Relaxed structures from a DFT study of the reaction Si2H6(g) + Cl* → SiH3* + SiH3Cl(g) (exchange with a surface group; the two bonds swap partners) at a surface Si atom that is rebonded to a step on Cl-covered Si(001)-2×1 with rebonded SB steps

They can include metastable forms and reference structures, such as a clean host or a free molecule. Learned potentials proposed many of the starting structures, and made any amorphous part.

A slab (Cl28H70Si206), relaxed in r2SCAN+rVV10 with the first 128 atoms held:
304
Lattice="15.3748 0 0 0 30.7495 0 0 0 27.5" pbc="T T F"
H 1.922 0.789 6
H 5.766 0.789 6
H 9.609 0.789 6
H 13.453 0.789 6
H 1.922 3.055 6
H 5.766 3.055 6
H 9.609 3.055 6
H 13.453 3.055 6
H 1.922 4.633 6
H 5.766 4.633 6
H 9.609 4.633 6
H 13.453 4.633 6
H 1.922 6.899 6
H 5.766 6.899 6
H 9.609 6.899 6
H 13.453 6.899 6
H 1.922 8.476 6
H 5.766 8.476 6
H 9.609 8.476 6
H 13.453 8.476 6
H 1.922 10.742 6
H 5.766 10.742 6
H 9.609 10.742 6
H 13.453 10.742 6
H 1.922 12.32 6
H 5.766 12.32 6
H 9.609 12.32 6
H 13.453 12.32 6
H 1.922 14.586 6
H 5.766 14.586 6
H 9.609 14.586 6
H 13.453 14.586 6
H 1.922 16.164 6
H 5.766 16.164 6
H 9.609 16.164 6
H 13.453 16.164 6
H 1.922 18.43 6
H 5.766 18.43 6
H 9.609 18.43 6
H 13.453 18.43 6
H 1.922 20.007 6
H 5.766 20.007 6
H 9.609 20.007 6
H 13.453 20.007 6
H 1.922 22.273 6
H 5.766 22.273 6
H 9.609 22.273 6
H 13.453 22.273 6
H 1.922 23.851 6
H 5.766 23.851 6
H 9.609 23.851 6
H 13.453 23.851 6
H 1.922 26.117 6
H 5.766 26.117 6
H 9.609 26.117 6
H 13.453 26.117 6
H 1.922 27.695 6
H 5.766 27.695 6
H 9.609 27.695 6
H 13.453 27.695 6
H 1.922 29.961 6
H 5.766 29.961 6
H 9.609 29.961 6
H 13.453 29.961 6
Si 1.922 1.922 6.968
Si 5.766 1.922 6.968
Si 9.609 1.922 6.968
Si 13.453 1.922 6.968
Si 1.922 5.766 6.968
Si 5.766 5.766 6.968
Si 9.609 5.766 6.968
Si 13.453 5.766 6.968
Si 1.922 9.609 6.968
Si 5.766 9.609 6.968
Si 9.609 9.609 6.968
Si 13.453 9.609 6.968
Si 1.922 13.453 6.968
Si 5.766 13.453 6.968
Si 9.609 13.453 6.968
Si 13.453 13.453 6.968
Si 1.922 17.297 6.968
Si 5.766 17.297 6.968
Si 9.609 17.297 6.968
Si 13.453 17.297 6.968
Si 1.922 21.14 6.968
Si 5.766 21.14 6.968
Si 9.609 21.14 6.968
Si 13.453 21.14 6.968
Si 1.922 24.984 6.968
Si 5.766 24.984 6.968
Si 9.609 24.984 6.968
Si 13.453 24.984 6.968
Si 1.922 28.828 6.968
Si 5.766 28.828 6.968
Si 9.609 28.828 6.968
Si 13.453 28.828 6.968
Si 0 1.922 8.327
Si 3.844 1.922 8.327
Si 7.687 1.922 8.327
Si 11.531 1.922 8.327
Si 0 5.766 8.327
Si 3.844 5.766 8.327
Si 7.687 5.766 8.327
Si 11.531 5.766 8.327
Si 0 9.609 8.327
Si 3.844 9.609 8.327
Si 7.687 9.609 8.327
Si 11.531 9.609 8.327
Si 0 13.453 8.327
Si 3.844 13.453 8.327
Si 7.687 13.453 8.327
Si 11.531 13.453 8.327
Si 0 17.297 8.327
Si 3.844 17.297 8.327
Si 7.687 17.297 8.327
Si 11.531 17.297 8.327
Si 0 21.14 8.327
Si 3.844 21.14 8.327
Si 7.687 21.14 8.327
Si 11.531 21.14 8.327
Si 0 24.984 8.327
Si 3.844 24.984 8.327
Si 7.687 24.984 8.327
Si 11.531 24.984 8.327
Si 0 28.828 8.327
Si 3.844 28.828 8.327
Si 7.687 28.828 8.327
Si 11.531 28.828 8.327
Si 0 3.844 9.633
Si 3.844 3.844 9.633
Si 7.687 3.844 9.633
Si 11.531 3.844 9.633
Si 3.861 11.529 9.619
Si 7.671 11.529 9.619
Si 11.549 11.529 9.618
Si 15.36 11.529 9.619
Si 3.86 26.909 9.619
Si 7.671 26.909 9.619
Si 11.547 26.909 9.619
Si 15.358 26.909 9.619
Si 3.869 15.38 9.671
Si 7.661 15.38 9.672
Si 11.554 15.38 9.67
Si 15.353 15.38 9.671
Si 3.876 19.219 9.708
Si 7.655 19.219 9.708
Si 11.563 19.219 9.708
Si 15.341 19.219 9.707
Si 3.868 23.056 9.669
Si 7.663 23.056 9.669
Si 11.555 23.056 9.669
Si 15.35 23.056 9.669
Si 3.846 7.719 9.788
Si 7.686 7.718 9.787
Si 11.534 7.719 9.788
Si 15.372 7.718 9.788
Si 3.846 30.718 9.789
Si 7.686 30.718 9.789
Si 11.533 30.718 9.789
Si 15.373 30.718 9.789
Si 1.924 11.521 10.885
Si 9.611 11.519 10.882
Si 1.922 26.922 10.885
Si 9.609 26.921 10.885
Si 1.922 3.844 10.953
Si 5.766 3.843 10.954
Si 9.609 3.844 10.953
Si 13.453 3.844 10.954
Si 5.766 11.589 10.959
Si 13.454 11.587 10.957
Si 1.924 15.385 10.958
Si 9.608 15.387 10.956
Si 1.92 19.221 10.999
Si 9.609 19.218 11.003
Si 1.921 23.048 10.953
Si 9.609 23.047 10.954
Si 5.765 26.85 10.957
Si 13.453 26.85 10.957
Si 5.764 15.422 11.078
Si 13.453 15.429 11.071
Si 5.765 23.007 11.071
Si 13.452 23.008 11.071
Si 1.921 7.765 11.222
Si 5.766 7.781 11.231
Si 9.61 7.765 11.222
Si 13.453 7.784 11.234
Si 5.766 19.218 11.166
Si 13.452 19.219 11.167
Si 1.922 30.67 11.224
Si 5.766 30.653 11.234
Si 9.609 30.67 11.225
Si 13.453 30.653 11.235
Si 1.932 13.416 12.2
Si 9.605 13.416 12.191
Si 1.921 25.019 12.186
Si 9.609 25.019 12.186
Si 13.454 13.475 12.341
Si 1.918 17.279 12.303
Si 9.609 17.276 12.308
Si 1.921 21.162 12.307
Si 9.609 21.161 12.308
Si 5.765 24.962 12.341
Si 13.453 24.962 12.342
Si 1.922 1.991 12.424
Si 5.766 1.985 12.423
Si 9.609 1.991 12.425
Si 13.453 1.986 12.423
Si 1.922 5.696 12.425
Si 5.765 5.701 12.423
Si 9.609 5.696 12.425
Si 13.453 5.702 12.423
Si 5.763 13.469 12.358
Si 1.918 9.845 12.514
Si 9.614 9.845 12.514
Si 5.768 9.87 12.538
Si 13.454 9.873 12.547
Si 5.766 17.274 12.544
Si 13.452 17.276 12.546
Si 5.765 21.162 12.546
Si 13.452 21.162 12.547
Si 1.922 28.592 12.524
Si 5.766 28.563 12.547
Si 9.609 28.591 12.524
Si 13.453 28.563 12.547
Si -0.001 2.631 13.633
Si 3.845 2.629 13.632
Si 7.686 2.631 13.633
Si 11.533 2.631 13.632
Si -0.001 5.058 13.632
Si 3.845 5.056 13.634
Si 7.686 5.058 13.633
Si 11.533 5.057 13.632
Si 0.052 13.131 13.583
Si 3.795 13.12 13.615
Si 7.739 13.124 13.596
Si 11.48 13.131 13.582
Si 0.052 25.306 13.583
Si 3.791 25.306 13.582
Si 7.739 25.305 13.583
Si 11.479 25.305 13.583
Si 0.02 10.628 13.734
Si 3.823 10.603 13.728
Si 7.711 10.616 13.725
Si 11.512 10.627 13.734
Si 0.019 27.809 13.735
Si 3.824 27.809 13.735
Si 7.706 27.809 13.735
Si 11.512 27.809 13.735
Si 0.103 17.182 13.799
Si 3.737 17.186 13.79
Si 7.791 17.179 13.801
Si 11.427 17.18 13.8
Si 0.104 21.257 13.801
Si 3.739 21.257 13.799
Si 7.791 21.256 13.801
Si 11.426 21.256 13.801
Si 0.697 15.068 14.902
Si 3.136 15.084 14.903
Si 8.393 15.067 14.907
Si 10.833 15.065 14.903
Si 0.702 23.371 14.904
Si 3.142 23.371 14.903
Si 8.388 23.371 14.904
Si 10.829 23.371 14.904
Si 0.705 19.219 14.977
Si 3.138 19.22 14.975
Si 8.392 19.218 14.978
Si 10.825 19.218 14.978
Cl 0 1.916 15.566
Cl 3.844 1.912 15.564
Cl 7.687 1.916 15.566
Cl 11.531 1.915 15.565
Cl 0 5.774 15.565
Cl 3.846 5.764 15.569
Cl 7.685 5.775 15.566
Cl 11.531 5.774 15.565
Cl 3.809 9.798 15.631
Cl 7.74 9.867 15.65
Cl 0.024 9.937 15.679
Cl 11.514 9.934 15.678
Cl 0.018 28.502 15.679
Cl 3.825 28.501 15.679
Cl 7.705 28.501 15.68
Cl 11.513 28.501 15.679
H 5.699 12.373 16.484
Cl 0.039 15.092 16.857
Cl 7.748 15.112 16.865
Cl 11.494 15.09 16.856
Cl 3.778 15.214 16.859
Cl 0.035 19.217 16.927
Cl 3.811 19.224 16.924
Cl 7.722 19.218 16.928
Cl 11.495 19.218 16.928
Cl 0.043 23.346 16.857
Cl 3.802 23.346 16.857
Cl 7.729 23.346 16.858
Cl 11.487 23.346 16.858
H 3.781 12.1 17.924
Si 5.264 12.163 17.896
H 5.751 9 18.11
H 5.704 13.334 18.697
Si 6.173 10.223 18.837
H 7.656 10.291 18.842
H 5.704 10.123 20.243

A slab (Cl28H70Si206), relaxed in r2SCAN+rVV10 with the first 128 atoms held:
304
Lattice="15.3748 0 0 0 30.7495 0 0 0 27.5" pbc="T T F"
H 1.922 0.789 6
H 5.766 0.789 6
H 9.609 0.789 6
H 13.453 0.789 6
H 1.922 3.055 6
H 5.766 3.055 6
H 9.609 3.055 6
H 13.453 3.055 6
H 1.922 4.633 6
H 5.766 4.633 6
H 9.609 4.633 6
H 13.453 4.633 6
H 1.922 6.899 6
H 5.766 6.899 6
H 9.609 6.899 6
H 13.453 6.899 6
H 1.922 8.476 6
H 5.766 8.476 6
H 9.609 8.476 6
H 13.453 8.476 6
H 1.922 10.742 6
H 5.766 10.742 6
H 9.609 10.742 6
H 13.453 10.742 6
H 1.922 12.32 6
H 5.766 12.32 6
H 9.609 12.32 6
H 13.453 12.32 6
H 1.922 14.586 6
H 5.766 14.586 6
H 9.609 14.586 6
H 13.453 14.586 6
H 1.922 16.164 6
H 5.766 16.164 6
H 9.609 16.164 6
H 13.453 16.164 6
H 1.922 18.43 6
H 5.766 18.43 6
H 9.609 18.43 6
H 13.453 18.43 6
H 1.922 20.007 6
H 5.766 20.007 6
H 9.609 20.007 6
H 13.453 20.007 6
H 1.922 22.273 6
H 5.766 22.273 6
H 9.609 22.273 6
H 13.453 22.273 6
H 1.922 23.851 6
H 5.766 23.851 6
H 9.609 23.851 6
H 13.453 23.851 6
H 1.922 26.117 6
H 5.766 26.117 6
H 9.609 26.117 6
H 13.453 26.117 6
H 1.922 27.695 6
H 5.766 27.695 6
H 9.609 27.695 6
H 13.453 27.695 6
H 1.922 29.961 6
H 5.766 29.961 6
H 9.609 29.961 6
H 13.453 29.961 6
Si 1.922 1.922 6.968
Si 5.766 1.922 6.968
Si 9.609 1.922 6.968
Si 13.453 1.922 6.968
Si 1.922 5.766 6.968
Si 5.766 5.766 6.968
Si 9.609 5.766 6.968
Si 13.453 5.766 6.968
Si 1.922 9.609 6.968
Si 5.766 9.609 6.968
Si 9.609 9.609 6.968
Si 13.453 9.609 6.968
Si 1.922 13.453 6.968
Si 5.766 13.453 6.968
Si 9.609 13.453 6.968
Si 13.453 13.453 6.968
Si 1.922 17.297 6.968
Si 5.766 17.297 6.968
Si 9.609 17.297 6.968
Si 13.453 17.297 6.968
Si 1.922 21.14 6.968
Si 5.766 21.14 6.968
Si 9.609 21.14 6.968
Si 13.453 21.14 6.968
Si 1.922 24.984 6.968
Si 5.766 24.984 6.968
Si 9.609 24.984 6.968
Si 13.453 24.984 6.968
Si 1.922 28.828 6.968
Si 5.766 28.828 6.968
Si 9.609 28.828 6.968
Si 13.453 28.828 6.968
Si 0 1.922 8.327
Si 3.844 1.922 8.327
Si 7.687 1.922 8.327
Si 11.531 1.922 8.327
Si 0 5.766 8.327
Si 3.844 5.766 8.327
Si 7.687 5.766 8.327
Si 11.531 5.766 8.327
Si 0 9.609 8.327
Si 3.844 9.609 8.327
Si 7.687 9.609 8.327
Si 11.531 9.609 8.327
Si 0 13.453 8.327
Si 3.844 13.453 8.327
Si 7.687 13.453 8.327
Si 11.531 13.453 8.327
Si 0 17.297 8.327
Si 3.844 17.297 8.327
Si 7.687 17.297 8.327
Si 11.531 17.297 8.327
Si 0 21.14 8.327
Si 3.844 21.14 8.327
Si 7.687 21.14 8.327
Si 11.531 21.14 8.327
Si 0 24.984 8.327
Si 3.844 24.984 8.327
Si 7.687 24.984 8.327
Si 11.531 24.984 8.327
Si 0 28.828 8.327
Si 3.844 28.828 8.327
Si 7.687 28.828 8.327
Si 11.531 28.828 8.327
Si 0 3.844 9.633
Si 3.844 3.844 9.633
Si 7.687 3.844 9.633
Si 11.531 3.844 9.633
Si 3.86 11.529 9.619
Si 7.671 11.529 9.619
Si 11.546 11.529 9.619
Si 15.359 11.529 9.618
Si 3.86 26.909 9.619
Si 7.671 26.909 9.619
Si 11.547 26.909 9.619
Si 15.359 26.909 9.619
Si 3.869 15.38 9.671
Si 7.664 15.38 9.671
Si 11.554 15.38 9.671
Si 15.349 15.381 9.67
Si 3.876 19.219 9.708
Si 7.655 19.219 9.707
Si 11.565 19.219 9.707
Si 15.343 19.218 9.709
Si 3.868 23.056 9.669
Si 7.663 23.056 9.669
Si 11.556 23.056 9.669
Si 15.351 23.056 9.669
Si -0.001 7.719 9.788
Si 3.845 7.719 9.788
Si 7.685 7.719 9.788
Si 11.533 7.719 9.788
Si 3.846 30.717 9.789
Si 7.686 30.718 9.789
Si 11.533 30.717 9.789
Si 15.373 30.718 9.789
Si 1.922 11.515 10.885
Si 9.608 11.521 10.887
Si 1.922 26.921 10.885
Si 9.609 26.922 10.885
Si 1.922 3.844 10.953
Si 5.766 3.844 10.954
Si 9.609 3.844 10.953
Si 13.453 3.844 10.954
Si 5.765 11.59 10.956
Si 13.453 11.59 10.956
Si 1.922 15.389 10.954
Si 9.608 15.384 10.96
Si 1.922 19.218 11.003
Si 9.611 19.222 10.998
Si 1.922 23.047 10.954
Si 9.61 23.048 10.953
Si 13.453 26.85 10.957
Si 5.766 26.85 10.957
Si 5.767 15.426 11.074
Si 13.451 15.428 11.073
Si 5.765 23.008 11.071
Si 13.453 23.007 11.071
Si 1.922 7.766 11.225
Si 5.765 7.782 11.232
Si 9.609 7.764 11.222
Si 13.454 7.783 11.232
Si 5.765 19.219 11.166
Si 13.453 19.218 11.167
Si 1.922 30.67 11.225
Si 5.765 30.653 11.234
Si 9.609 30.67 11.225
Si 13.453 30.653 11.235
Si 1.921 13.418 12.186
Si 9.604 13.416 12.204
Si 1.922 25.019 12.186
Si 9.609 25.019 12.186
Si 5.771 13.472 12.35
Si 13.449 13.474 12.346
Si 1.922 17.275 12.309
Si 9.612 17.28 12.3
Si 1.922 21.161 12.309
Si 9.61 21.162 12.307
Si 5.766 24.962 12.341
Si 13.453 24.962 12.341
Si 1.922 1.991 12.425
Si 5.765 1.985 12.423
Si 9.61 1.991 12.425
Si 13.453 1.986 12.423
Si 1.922 5.696 12.424
Si 5.766 5.701 12.424
Si 9.609 5.696 12.425
Si 13.453 5.702 12.423
Si 1.921 9.845 12.524
Si 9.61 9.844 12.515
Si 5.761 9.873 12.538
Si 13.456 9.874 12.54
Si 5.765 17.275 12.544
Si 13.453 17.274 12.547
Si 5.765 21.162 12.546
Si 13.453 21.162 12.547
Si 1.922 28.591 12.524
Si 5.766 28.563 12.547
Si 9.609 28.591 12.524
Si 13.453 28.563 12.547
Si -0.001 2.631 13.633
Si 3.845 2.631 13.633
Si 7.686 2.63 13.632
Si 11.532 2.631 13.633
Si -0.001 5.057 13.633
Si 3.845 5.057 13.633
Si 7.686 5.056 13.634
Si 11.532 5.058 13.634
Si 0.051 13.131 13.582
Si 3.791 13.131 13.582
Si 7.736 13.124 13.61
Si 11.478 13.128 13.598
Si 0.052 25.305 13.583
Si 3.792 25.305 13.583
Si 7.739 25.305 13.582
Si 11.479 25.305 13.583
Si 0.018 10.628 13.734
Si 3.825 10.628 13.734
Si 7.704 10.608 13.728
Si 11.514 10.619 13.727
Si 0.019 27.808 13.735
Si 3.825 27.808 13.735
Si 7.707 27.808 13.735
Si 11.512 27.808 13.735
Si 0.104 17.179 13.802
Si 3.74 17.179 13.802
Si 7.795 17.186 13.788
Si 11.424 17.181 13.797
Si 0.105 21.256 13.801
Si 3.74 21.256 13.801
Si 7.792 21.257 13.799
Si 11.427 21.256 13.8
Si 0.702 15.065 14.905
Si 3.142 15.064 14.905
Si 8.386 15.082 14.905
Si 10.83 15.071 14.912
Si 0.702 23.371 14.904
Si 3.142 23.371 14.904
Si 8.389 23.371 14.903
Si 10.83 23.371 14.904
Si 0.706 19.218 14.978
Si 3.138 19.218 14.978
Si 8.393 19.219 14.974
Si 10.824 19.218 14.976
Cl 0 1.916 15.566
Cl 3.844 1.915 15.565
Cl 7.687 1.913 15.564
Cl 11.531 1.916 15.566
Cl -0.001 5.773 15.565
Cl 3.844 5.773 15.565
Cl 7.689 5.766 15.569
Cl 11.529 5.775 15.567
Cl 7.692 9.817 15.637
Cl 0.016 9.938 15.679
Cl 3.831 9.939 15.68
Cl 11.541 9.873 15.653
Cl 0.018 28.499 15.68
Cl 3.826 28.5 15.68
Cl 7.705 28.499 15.68
Cl 11.513 28.5 15.68
H 9.557 12.381 16.569
Cl 7.693 15.218 16.844
Cl 0.045 15.088 16.86
Cl 3.798 15.085 16.86
Cl 11.513 15.142 16.856
Cl 0.034 19.218 16.928
Cl 3.809 19.218 16.928
Cl 7.718 19.223 16.923
Cl 11.495 19.219 16.926
Cl 0.043 23.346 16.858
Cl 3.8 23.346 16.858
Cl 7.73 23.345 16.857
Cl 11.487 23.346 16.858
H 7.629 12.083 17.986
Si 9.112 12.144 17.975
H 9.568 8.972 18.147
H 9.548 13.299 18.798
Si 10.016 10.185 18.876
H 11.5 10.236 18.856
H 9.57 10.079 20.29

A slab (Cl27H67Si205), relaxed in r2SCAN+rVV10 with the first 128 atoms held:
299
Lattice="15.3748 0 0 0 30.7495 0 0 0 27.5" pbc="T T F"
H 1.922 0.789 6
H 5.766 0.789 6
H 9.609 0.789 6
H 13.453 0.789 6
H 1.922 3.055 6
H 5.766 3.055 6
H 9.609 3.055 6
H 13.453 3.055 6
H 1.922 4.633 6
H 5.766 4.633 6
H 9.609 4.633 6
H 13.453 4.633 6
H 1.922 6.899 6
H 5.766 6.899 6
H 9.609 6.899 6
H 13.453 6.899 6
H 1.922 8.476 6
H 5.766 8.476 6
H 9.609 8.476 6
H 13.453 8.476 6
H 1.922 10.742 6
H 5.766 10.742 6
H 9.609 10.742 6
H 13.453 10.742 6
H 1.922 12.32 6
H 5.766 12.32 6
H 9.609 12.32 6
H 13.453 12.32 6
H 1.922 14.586 6
H 5.766 14.586 6
H 9.609 14.586 6
H 13.453 14.586 6
H 1.922 16.164 6
H 5.766 16.164 6
H 9.609 16.164 6
H 13.453 16.164 6
H 1.922 18.43 6
H 5.766 18.43 6
H 9.609 18.43 6
H 13.453 18.43 6
H 1.922 20.007 6
H 5.766 20.007 6
H 9.609 20.007 6
H 13.453 20.007 6
H 1.922 22.273 6
H 5.766 22.273 6
H 9.609 22.273 6
H 13.453 22.273 6
H 1.922 23.851 6
H 5.766 23.851 6
H 9.609 23.851 6
H 13.453 23.851 6
H 1.922 26.117 6
H 5.766 26.117 6
H 9.609 26.117 6
H 13.453 26.117 6
H 1.922 27.695 6
H 5.766 27.695 6
H 9.609 27.695 6
H 13.453 27.695 6
H 1.922 29.961 6
H 5.766 29.961 6
H 9.609 29.961 6
H 13.453 29.961 6
Si 1.922 1.922 6.968
Si 5.766 1.922 6.968
Si 9.609 1.922 6.968
Si 13.453 1.922 6.968
Si 1.922 5.766 6.968
Si 5.766 5.766 6.968
Si 9.609 5.766 6.968
Si 13.453 5.766 6.968
Si 1.922 9.609 6.968
Si 5.766 9.609 6.968
Si 9.609 9.609 6.968
Si 13.453 9.609 6.968
Si 1.922 13.453 6.968
Si 5.766 13.453 6.968
Si 9.609 13.453 6.968
Si 13.453 13.453 6.968
Si 1.922 17.297 6.968
Si 5.766 17.297 6.968
Si 9.609 17.297 6.968
Si 13.453 17.297 6.968
Si 1.922 21.14 6.968
Si 5.766 21.14 6.968
Si 9.609 21.14 6.968
Si 13.453 21.14 6.968
Si 1.922 24.984 6.968
Si 5.766 24.984 6.968
Si 9.609 24.984 6.968
Si 13.453 24.984 6.968
Si 1.922 28.828 6.968
Si 5.766 28.828 6.968
Si 9.609 28.828 6.968
Si 13.453 28.828 6.968
Si 0 1.922 8.327
Si 3.844 1.922 8.327
Si 7.687 1.922 8.327
Si 11.531 1.922 8.327
Si 0 5.766 8.327
Si 3.844 5.766 8.327
Si 7.687 5.766 8.327
Si 11.531 5.766 8.327
Si 0 9.609 8.327
Si 3.844 9.609 8.327
Si 7.687 9.609 8.327
Si 11.531 9.609 8.327
Si 0 13.453 8.327
Si 3.844 13.453 8.327
Si 7.687 13.453 8.327
Si 11.531 13.453 8.327
Si 0 17.297 8.327
Si 3.844 17.297 8.327
Si 7.687 17.297 8.327
Si 11.531 17.297 8.327
Si 0 21.14 8.327
Si 3.844 21.14 8.327
Si 7.687 21.14 8.327
Si 11.531 21.14 8.327
Si 0 24.984 8.327
Si 3.844 24.984 8.327
Si 7.687 24.984 8.327
Si 11.531 24.984 8.327
Si 0 28.828 8.327
Si 3.844 28.828 8.327
Si 7.687 28.828 8.327
Si 11.531 28.828 8.327
Si 0 3.844 9.633
Si 3.843 3.844 9.632
Si 7.687 3.844 9.632
Si 11.531 3.844 9.632
Si 3.861 11.527 9.618
Si 7.67 11.528 9.621
Si 11.545 11.527 9.618
Si 15.358 11.529 9.616
Si 3.86 26.909 9.619
Si 7.671 26.909 9.619
Si 11.547 26.909 9.619
Si 15.359 26.909 9.619
Si 3.867 15.381 9.667
Si 7.663 15.38 9.67
Si 11.558 15.382 9.667
Si 15.351 15.38 9.67
Si 3.876 19.218 9.708
Si 7.655 19.218 9.709
Si 11.563 19.218 9.709
Si 15.342 19.218 9.709
Si 3.868 23.056 9.669
Si 7.663 23.056 9.669
Si 11.555 23.056 9.669
Si 15.35 23.056 9.669
Si 3.849 7.721 9.792
Si 7.685 7.72 9.791
Si 11.529 7.721 9.792
Si 15.373 7.718 9.787
Si 3.845 30.717 9.789
Si 7.685 30.717 9.789
Si 11.533 30.717 9.789
Si 15.373 30.717 9.789
Si 1.921 11.517 10.88
Si 9.61 11.511 10.886
Si 1.922 26.921 10.885
Si 9.609 26.921 10.885
Si 1.922 3.843 10.953
Si 5.766 3.844 10.953
Si 9.609 3.844 10.953
Si 13.453 3.843 10.954
Si 5.764 11.582 10.96
Si 13.453 11.589 10.953
Si 1.923 15.388 10.955
Si 9.613 15.39 10.951
Si 1.922 19.218 11.003
Si 9.609 19.217 11.003
Si 1.922 23.047 10.954
Si 9.609 23.047 10.954
Si 5.766 26.849 10.957
Si 13.453 26.849 10.957
Si 5.763 15.43 11.068
Si 13.453 15.428 11.072
Si 5.765 23.007 11.071
Si 13.453 23.007 11.071
Si 1.922 7.765 11.222
Si 5.77 7.792 11.242
Si 9.605 7.775 11.232
Si 13.453 7.783 11.231
Si 5.765 19.218 11.167
Si 13.453 19.217 11.168
Si 1.922 30.669 11.225
Si 5.765 30.652 11.234
Si 9.61 30.669 11.224
Si 13.453 30.652 11.235
Si 1.924 13.415 12.187
Si 9.62 13.418 12.178
Si 1.922 25.018 12.186
Si 9.609 25.018 12.186
Si 5.759 13.475 12.334
Si 13.452 13.472 12.343
Si 1.922 17.275 12.309
Si 9.609 17.274 12.309
Si 1.922 21.16 12.309
Si 9.609 21.16 12.309
Si 5.766 24.961 12.341
Si 13.453 24.961 12.341
Si 1.922 1.991 12.424
Si 5.765 1.984 12.421
Si 9.61 1.99 12.423
Si 13.453 1.985 12.423
Si 1.922 5.696 12.424
Si 5.766 5.703 12.422
Si 9.609 5.698 12.423
Si 13.453 5.702 12.423
Si 1.919 9.845 12.514
Si 9.591 9.855 12.54
Si 13.457 9.873 12.537
Si 5.765 17.273 12.546
Si 13.452 17.273 12.548
Si 5.765 21.161 12.547
Si 13.453 21.161 12.547
Si 1.922 28.59 12.524
Si 5.765 28.562 12.547
Si 9.609 28.59 12.524
Si 13.453 28.562 12.548
Si 5.784 9.883 12.565
Si -0.001 2.63 13.632
Si 3.845 2.63 13.632
Si 7.686 2.626 13.63
Si 11.532 2.63 13.632
Si -0.001 5.057 13.632
Si 3.846 5.056 13.631
Si 7.686 5.051 13.627
Si 11.532 5.056 13.631
Si 0.052 13.13 13.581
Si 3.792 13.125 13.587
Si 7.741 13.132 13.554
Si 11.481 13.124 13.587
Si 0.052 25.304 13.583
Si 3.792 25.304 13.583
Si 7.739 25.304 13.583
Si 11.479 25.304 13.583
Si 0.02 10.627 13.731
Si 3.822 10.615 13.725
Si 11.515 10.615 13.723
Si 0.019 27.808 13.735
Si 3.824 27.808 13.735
Si 7.707 27.808 13.735
Si 11.512 27.808 13.735
Si 7.709 10.642 13.793
Si 0.104 17.179 13.801
Si 3.74 17.178 13.801
Si 7.791 17.177 13.801
Si 11.426 17.177 13.802
Si 0.104 21.256 13.801
Si 3.739 21.255 13.801
Si 7.791 21.255 13.801
Si 11.426 21.255 13.801
Si 0.701 15.063 14.903
Si 3.142 15.063 14.904
Si 8.383 15.054 14.891
Si 10.823 15.061 14.902
Si 0.701 23.37 14.904
Si 3.142 23.37 14.904
Si 8.389 23.37 14.904
Si 10.829 23.37 14.904
Si 0.706 19.217 14.978
Si 3.138 19.217 14.978
Si 8.392 19.215 14.977
Si 10.824 19.216 14.978
Cl 0 1.915 15.566
Cl 3.845 1.915 15.565
Cl 7.687 1.912 15.563
Cl 11.531 1.915 15.565
Cl 0 5.772 15.565
Cl 3.846 5.769 15.566
Cl 7.687 5.759 15.566
Cl 11.53 5.769 15.566
Cl 0.015 9.934 15.675
Cl 3.789 9.872 15.657
Cl 11.54 9.868 15.653
Cl 0.018 28.499 15.68
Cl 3.826 28.499 15.68
Cl 7.705 28.499 15.68
Cl 11.513 28.499 15.68
Si 7.692 10.27 16.109
H 7.691 8.832 16.469
H 6.477 10.94 16.631
H 8.887 10.951 16.665
Cl 7.72 15.056 16.847
Cl 0.041 15.087 16.857
Cl 3.798 15.087 16.859
Cl 11.475 15.085 16.86
Cl 0.034 19.217 16.928
Cl 3.808 19.218 16.928
Cl 7.721 19.214 16.927
Cl 11.495 19.217 16.928
Cl 0.043 23.346 16.858
Cl 3.8 23.346 16.858
Cl 7.73 23.346 16.858
Cl 11.488 23.346 16.858
